Relaxed structures: Fdd2 Sr3As4(010) on P-4m2 Ga2AsP(100) [zincblende (110)]

2 cells of Sr3As4(010) on 4 of Ga2AsP(100), with [10-1] along [010]; the film is strained by +1.3% and −3.5% in the plane and +0.9% along its normal. The learned potential PET-MAD placed the film on the substrate, for up to three pairs of terminations. DFT then relaxed up to 6 Å on each side of the interface, with the rest of the substrate held and the rest of the film rigid, and the same atoms of each slab alone.

The interface (64 As, 48 Ga, 24 P and 30 Sr atoms), relaxed in r2SCAN+rVV10:
166
Lattice="-7.8245 0 0 -3.9122 -11.1223 0 0 0 60.48" pbc="T T F"
As -7.824 -10.952 7.826
As -3.912 -10.952 7.826
As -7.824 -5.391 7.826
As -3.912 -5.391 7.826
Ga -9.781 -6.575 8.561
Ga -5.869 -6.575 8.561
Ga -5.869 -1.014 8.561
Ga -1.956 -1.014 8.561
Ga -7.818 -9.688 9.948
Ga -3.906 -9.688 9.948
Ga -7.818 -4.126 9.948
Ga -3.906 -4.126 9.948
P -9.775 -8.339 10.095
P -5.863 -8.339 10.095
P -5.863 -2.777 10.095
P -1.951 -2.777 10.095
As -7.821 -11.084 11.987
As -3.908 -11.084 11.987
Ga -9.776 -6.972 12.045
Ga -5.864 -6.972 12.045
As -7.821 -5.523 11.987
As -3.908 -5.523 11.987
Ga -5.864 -1.411 12.045
Ga -1.952 -1.411 12.045
Ga -7.824 -9.683 13.973
Ga -3.912 -9.683 13.973
P -9.781 -8.342 13.973
P -5.868 -8.342 13.973
Ga -7.824 -4.122 13.973
Ga -3.912 -4.122 13.973
P -5.868 -2.781 13.973
P -1.956 -2.781 13.973
Ga -9.781 -7 15.929
Ga -5.868 -7 15.929
As -7.824 -5.561 15.929
As -3.912 -5.561 15.929
Ga -5.868 -1.439 15.929
Ga -1.956 -1.439 15.929
As -3.912 0 15.929
As 0 0 15.929
Ga -7.824 -9.683 17.885
Ga -3.912 -9.683 17.885
P -9.781 -8.342 17.885
P -5.868 -8.342 17.885
Ga -7.824 -4.122 17.885
Ga -3.912 -4.122 17.885
P -5.868 -2.781 17.885
P -1.956 -2.781 17.885
Ga -9.781 -7 19.841
Ga -5.868 -7 19.841
As -7.824 -5.561 19.841
As -3.912 -5.561 19.841
Ga -5.868 -1.439 19.841
Ga -1.956 -1.439 19.841
As -3.912 0 19.841
As 0 0 19.841
Ga -7.824 -9.683 21.797
Ga -3.912 -9.683 21.797
P -9.781 -8.342 21.797
P -5.868 -8.342 21.797
Ga -7.824 -4.122 21.797
Ga -3.912 -4.122 21.797
P -5.868 -2.781 21.797
P -1.956 -2.781 21.797
Ga -9.781 -7 23.753
Ga -5.868 -7 23.753
As -7.824 -5.561 23.753
As -3.912 -5.561 23.753
Ga -5.868 -1.439 23.753
Ga -1.956 -1.439 23.753
As -3.912 0 23.753
As 0 0 23.753
Ga -7.789 -9.686 25.721
Ga -3.918 -9.691 25.721
P -9.768 -8.367 25.658
P -5.853 -8.321 25.74
Ga -7.837 -4.129 25.724
Ga -3.948 -4.114 25.704
P -5.894 -2.776 25.669
P -1.977 -2.791 25.73
Ga -9.814 -6.96 27.531
Ga -5.808 -1.438 27.6
As -7.801 -11.116 27.687
As -7.837 -5.564 27.698
As -3.954 -5.578 27.668
Ga -1.975 -1.501 27.738
As -7.843 -0.073 27.695
Ga -5.934 -7.053 27.776
Ga -4.12 -9.387 29.266
Ga -3.743 -3.871 29.346
P -9.959 -8.243 29.427
P -5.707 -2.685 29.547
Ga -8.044 -9.657 29.616
Ga -7.619 -4.088 29.616
P -6.057 -8.275 29.838
P -1.797 -2.696 29.812
As -8.854 -10.574 31.781
Sr -7.255 -1.631 31.791
As -7.299 -4.898 31.945
Sr -9.034 -7.347 31.988
Sr -3.191 -1.725 32.819
Sr -5.305 -7.182 32.927
As -3.12 -4.936 32.954
As -5.042 -10.443 33.087
As -5.447 -3.937 33.189
As -7.325 -9.55 33.356
As -2.696 -6.777 34.614
As -0.629 -1.23 34.616
Sr -10.154 -10.126 34.755
Sr -8.282 -4.503 34.8
Sr -4.354 -4.565 36.133
Sr -6.266 -10.166 36.195
As -6.567 -6.809 36.254
As -4.585 -1.262 36.278
As -3.545 -9.535 37.687
Sr -9.26 -7.217 37.725
As -1.589 -3.974 37.687
Sr -7.304 -1.655 37.725
As -9.005 -10.456 37.773
As -7.049 -4.895 37.773
As -5.205 -10.616 39.138
As -3.249 -5.055 39.138
Sr -5.405 -7.398 39.186
Sr -3.449 -1.837 39.186
Sr -10.298 -10.185 40.737
Sr -8.341 -4.624 40.737
As -8.135 -7.847 40.781
As -6.179 -2.286 40.781
Sr -6.325 -10.006 42.196
As -4.113 -7.683 42.152
As -6.476 -6.765 42.233
Sr -4.369 -4.445 42.196
As -2.157 -2.122 42.152
As -4.52 -1.204 42.233
As -3.631 -9.599 43.656
Sr -9.228 -7.347 43.738
As -1.675 -4.037 43.656
Sr -7.272 -1.786 43.738
Sr -5.321 -7.341 45.206
Sr -3.365 -1.78 45.206
As -7.542 -9.594 45.293
As -5.586 -4.033 45.293
Sr -10.238 -9.997 46.749
As -2.567 -6.754 46.711
Sr -8.282 -4.436 46.749
As -0.611 -1.193 46.711
As -8.027 -7.675 46.796
As -6.071 -2.114 46.796
As -4.225 -7.844 48.136
As -2.269 -2.283 48.136
Sr -6.411 -10.18 48.202
Sr -4.455 -4.619 48.202
Sr -9.275 -7.377 49.746
Sr -7.319 -1.815 49.746
As -9.116 -10.578 49.826
As -7.16 -5.016 49.826
As -5.163 -10.487 51.121
Sr -5.299 -7.25 51.089
As -3.207 -4.926 51.121
Sr -3.343 -1.689 51.089
As -7.478 -9.591 51.415
As -5.522 -4.03 51.415
Sr -10.394 -9.898 52.617
Sr -8.438 -4.337 52.617
As -2.599 -6.772 52.661
As -0.643 -1.211 52.661

The strained slab of Fdd2 Sr3As4(010) alone (40 As and 30 Sr atoms), relaxed in r2SCAN+rVV10:
70
Lattice="-7.8245 0 0 -3.9122 -11.1223 0 0 0 34.56" pbc="T T F"
As -9.159 -10.521 6.858
Sr -9.142 -7.372 6.901
As -7.203 -4.96 6.858
Sr -7.186 -1.81 6.901
As -5.085 -10.517 8.014
As -3.129 -4.955 8.014
As -7.413 -9.59 8.283
As -5.457 -4.029 8.283
Sr -5.45 -7.16 8.4
Sr -3.494 -1.599 8.4
As -2.641 -6.805 9.668
As -0.685 -1.244 9.668
Sr -10.238 -10.093 9.796
Sr -8.282 -4.532 9.796
Sr -6.302 -10.156 11.226
Sr -4.346 -4.595 11.226
As -6.588 -6.823 11.368
As -4.631 -1.262 11.368
As -9.034 -10.449 12.838
As -3.573 -9.528 12.752
Sr -9.289 -7.21 12.791
As -7.078 -4.888 12.838
As -1.617 -3.967 12.752
Sr -7.333 -1.649 12.791
As -5.234 -10.609 14.203
As -3.278 -5.048 14.203
Sr -5.434 -7.391 14.251
Sr -3.478 -1.83 14.251
Sr -10.326 -10.178 15.802
As -8.164 -7.84 15.846
Sr -8.37 -4.617 15.802
As -6.208 -2.279 15.846
As -4.142 -7.677 17.218
As -2.186 -2.115 17.218
Sr -6.353 -9.999 17.261
As -6.505 -6.758 17.298
Sr -4.397 -4.438 17.261
As -4.549 -1.197 17.298
As -3.66 -9.592 18.721
As -1.704 -4.031 18.721
Sr -9.257 -7.34 18.803
Sr -7.301 -1.779 18.803
Sr -5.349 -7.334 20.271
Sr -3.393 -1.773 20.271
As -7.57 -9.587 20.359
As -5.614 -4.026 20.359
Sr -10.267 -9.99 21.814
As -2.595 -6.748 21.776
Sr -8.311 -4.429 21.814
As -0.639 -1.187 21.776
As -8.056 -7.669 21.862
As -6.1 -2.108 21.862
As -4.253 -7.837 23.202
As -2.297 -2.276 23.202
Sr -6.44 -10.174 23.267
Sr -4.484 -4.613 23.267
Sr -9.304 -7.37 24.811
Sr -7.348 -1.809 24.811
As -9.145 -10.571 24.891
As -7.189 -5.01 24.891
As -5.191 -10.481 26.186
Sr -5.327 -7.243 26.154
As -3.235 -4.919 26.186
Sr -3.371 -1.682 26.154
As -7.507 -9.585 26.48
As -5.551 -4.024 26.48
Sr -10.423 -9.891 27.683
As -2.628 -6.765 27.727
Sr -8.467 -4.33 27.683
As -0.672 -1.204 27.727

The interface (64 As, 48 Ga, 24 P and 30 Sr atoms), relaxed in r2SCAN+rVV10:
166
Lattice="-7.8245 0 0 -3.9122 -11.1223 0 0 0 60.48" pbc="T T F"
P -9.78 -8.175 7.834
P -5.868 -8.175 7.834
P -5.868 -2.614 7.834
P -1.956 -2.614 7.834
Ga -7.826 -9.314 8.376
Ga -3.914 -9.314 8.376
Ga -7.826 -3.753 8.376
Ga -3.914 -3.753 8.376
Ga -9.775 -7.006 9.902
Ga -5.863 -7.006 9.902
As -7.82 -5.57 9.946
As -3.907 -5.57 9.946
Ga -5.863 -1.445 9.902
Ga -1.951 -1.445 9.902
As -7.82 -0.009 9.946
As -3.908 -0.009 9.946
Ga -7.823 -9.679 11.917
Ga -3.91 -9.679 11.917
P -9.779 -8.326 11.903
P -5.867 -8.326 11.903
Ga -7.823 -4.118 11.917
Ga -3.91 -4.118 11.917
P -5.867 -2.765 11.903
P -1.955 -2.765 11.903
Ga -9.781 -7 13.864
Ga -5.868 -7 13.864
As -7.824 -5.561 13.864
As -3.912 -5.561 13.864
Ga -5.868 -1.439 13.864
Ga -1.956 -1.439 13.864
As -3.912 0 13.864
As 0 0 13.864
Ga -7.824 -9.683 15.82
Ga -3.912 -9.683 15.82
P -9.781 -8.342 15.82
P -5.868 -8.342 15.82
Ga -7.824 -4.122 15.82
Ga -3.912 -4.122 15.82
P -5.868 -2.781 15.82
P -1.956 -2.781 15.82
Ga -9.781 -7 17.776
Ga -5.868 -7 17.776
As -7.824 -5.561 17.776
As -3.912 -5.561 17.776
Ga -5.868 -1.439 17.776
Ga -1.956 -1.439 17.776
As -3.912 0 17.776
As 0 0 17.776
Ga -7.824 -9.683 19.732
Ga -3.912 -9.683 19.732
P -9.781 -8.342 19.732
P -5.868 -8.342 19.732
Ga -7.824 -4.122 19.732
Ga -3.912 -4.122 19.732
P -5.868 -2.781 19.732
P -1.956 -2.781 19.732
Ga -9.781 -7 21.688
Ga -5.868 -7 21.688
As -7.824 -5.561 21.688
As -3.912 -5.561 21.688
Ga -5.868 -1.439 21.688
Ga -1.956 -1.439 21.688
As -3.912 0 21.688
As 0 0 21.688
Ga -7.824 -9.683 23.644
Ga -3.912 -9.683 23.644
P -9.781 -8.342 23.644
P -5.868 -8.342 23.644
Ga -7.824 -4.122 23.644
Ga -3.912 -4.122 23.644
P -5.868 -2.781 23.644
P -1.956 -2.781 23.644
As -3.945 -11.104 25.586
Ga -9.752 -7.002 25.609
Ga -5.881 -6.993 25.581
As -3.898 -5.576 25.569
Ga -5.912 -1.416 25.564
Ga -1.968 -1.439 25.611
As -3.939 -0.002 25.641
As -7.82 -5.531 25.654
P -5.913 -8.415 27.521
Ga -3.923 -4.071 27.463
P -5.909 -2.809 27.495
Ga -3.883 -9.682 27.55
P -9.789 -8.327 27.577
P -1.953 -2.771 27.583
Ga -7.876 -9.739 27.671
Ga -7.89 -4.189 27.727
Ga -6.097 -6.676 29.037
Ga -5.718 -1.157 29.101
As -4.124 -5.43 29.39
As -11.577 -11.015 29.545
Ga -10.025 -6.946 29.498
Ga -1.775 -1.384 29.496
As -7.704 -11.047 29.784
As -8.01 -5.515 29.845
As -3.046 -7.918 31.676
Sr -5.382 -10.099 31.853
As -1.526 -2.239 31.862
Sr -3.284 -4.685 32.063
Sr -9.177 -10.191 32.822
Sr -7.384 -4.515 33.022
As -5.188 -2.281 32.991
As -7.1 -7.787 33.108
As -7.521 -1.3 33.172
As -9.396 -6.913 33.316
As -6.62 -9.697 34.644
Sr -4.391 -7.467 34.748
As -4.766 -4.109 34.668
Sr -2.515 -1.833 34.777
Sr -6.425 -1.879 36.139
Sr -8.341 -7.494 36.186
As -10.566 -9.715 36.275
As -8.636 -4.141 36.25
Sr -5.462 -10.107 37.72
As -5.615 -6.864 37.681
Sr -3.506 -4.546 37.72
As -3.659 -1.303 37.681
As -3.251 -7.786 37.767
As -1.295 -2.224 37.767
As -7.275 -7.946 39.132
As -5.319 -2.385 39.132
Sr -9.431 -10.289 39.18
Sr -7.475 -4.728 39.18
Sr -4.543 -7.515 40.731
Sr -2.587 -1.953 40.731
As -4.337 -10.738 40.775
As -2.381 -5.177 40.775
As -8.14 -10.574 42.146
As -6.184 -5.013 42.146
As -10.503 -9.656 42.227
Sr -8.395 -7.336 42.19
As -8.546 -4.094 42.227
Sr -6.439 -1.774 42.19
As -5.702 -6.928 43.65
As -3.746 -1.367 43.65
Sr -5.43 -10.238 43.732
Sr -3.474 -4.676 43.732
Sr -9.347 -10.232 45.2
Sr -7.391 -4.671 45.2
As -9.612 -6.924 45.288
As -7.656 -1.363 45.288
As -6.593 -9.645 46.705
Sr -4.484 -7.327 46.743
As -4.637 -4.084 46.705
Sr -2.528 -1.766 46.743
As -4.229 -10.566 46.79
As -2.273 -5.005 46.79
As -8.251 -10.735 48.13
As -6.295 -5.174 48.13
Sr -8.482 -7.51 48.196
Sr -6.525 -1.949 48.196
Sr -5.477 -10.268 49.74
Sr -3.521 -4.706 49.74
As -3.362 -7.907 49.82
As -1.406 -2.346 49.82
Sr -9.325 -10.141 51.083
As -7.233 -7.817 51.115
Sr -7.369 -4.58 51.083
As -5.277 -2.256 51.115
As -9.548 -6.921 51.409
As -7.592 -1.36 51.409
Sr -4.64 -7.227 52.611
Sr -2.684 -1.666 52.611
As -6.626 -9.662 52.656
As -4.67 -4.101 52.656
